Relaxed structures from a DFT study of these cases:
- solid Hf(C7H7)(C5H5) (C7H7 has SMILES C1=CC=C[CH-]C=C1); molecular crystal, 4 formula units per primitive cell, hypothetical packing copied from the Zr analogue
- gaseous Hf(C7H7)(C5H5) (C7H7 has SMILES C1=CC=C[CH-]C=C1); 4 formula units per primitive cell, hypothetical packing copied from the Zr analogue

They can include metastable forms, forms that only their symmetry keeps from distorting, and reference structures, such as a clean host or a free molecule. Many lattices were held, and may come from another functional.

The crystal (Hf(C7H7)(C5H5)), relaxed in rev-vdW-DF2 with the lattice free:
{"group": "Pnma", "cell": {"a": 10.95, "b": 10.483, "c": 8.133}, "sites": [["C", "4c", 0.0903, 0.75, 0.7412], ["C", "4c", 0.1517, 0.25, 0.9586], ["C", "8d", 0.0328, 0.6398, 0.6728], ["C", "8d", 0.0596, 0.182, 0.4386], ["C", "8d", 0.1515, 0.6815, 0.1766], ["C", "8d", 0.1901, 0.1267, 0.9019], ["C", "8d", 0.2222, 0.5961, 0.2765], ["H", "4c", 0.093, 0.25, 0.0672], ["H", "4c", 0.1649, 0.75, 0.8301], ["H", "8d", 0.0559, 0.5409, 0.7008], ["H", "8d", 0.08, 0.6374, 0.1022], ["H", "8d", 0.1199, 0.122, 0.5122], ["H", "8d", 0.1569, 0.0456, 0.9735], ["H", "8d", 0.199, 0.0049, 0.2654], ["Hf", "4c", 0.1385, 0.75, 0.4465]]}

A free molecule (12 C, 12 H and 1 Hf atoms), relaxed in rev-vdW-DF2:
25
pbc="F F F"
H 1.268 -2.847 0.106
H 1.405 -1.873 -2.058
H 1.292 -1.765 2.222
H 1.603 0.422 -2.64
H 1.461 0.557 2.696
H 1.708 2.311 -1.203
H 1.645 2.372 1.173
H -2.335 -2.122 -0.008
H -2.151 -0.593 -2.232
H -2.267 -0.482 2.142
H -1.966 1.991 -1.456
H -2.038 2.06 1.247
C 1.461 -1.774 0.084
C 1.546 -1.186 -1.222
C 1.477 -1.121 1.361
C 1.665 0.199 -1.574
C 1.58 0.281 1.647
C 1.728 1.34 -0.706
C 1.69 1.377 0.728
C -2.248 -1.038 -0.033
C -2.151 -0.232 -1.205
C -2.212 -0.174 1.1
C -2.054 1.13 -0.796
C -2.091 1.166 0.628
Hf -0.013 0 0

A free molecule (12 C, 12 H and 1 Hf atoms), relaxed in rev-vdW-DF2:
25
pbc="F F F"
H -0.405 -1.798 -2.513
H 1.708 -2.144 -1.479
H -2.464 -1.18 -1.503
H 2.279 -1.962 0.82
H -2.921 -0.748 0.788
H 0.883 -1.38 2.652
H -1.43 -0.835 2.638
H 2.275 1.863 1.141
H -0.246 2.552 1.839
H 2.326 1.479 -1.536
H -1.753 2.592 -0.407
H -0.164 1.928 -2.492
C -0.402 -1.761 -1.423
C 0.873 -1.969 -0.799
C -1.646 -1.389 -0.812
C 1.218 -1.86 0.589
C -1.921 -1.127 0.571
C 0.375 -1.508 1.695
C -1.022 -1.179 1.687
C 1.43 1.967 0.464
C 0.101 2.33 0.832
C 1.456 1.764 -0.947
C -0.694 2.351 -0.352
C 0.144 2.001 -1.451
Hf 0.002 0.013 -0.002
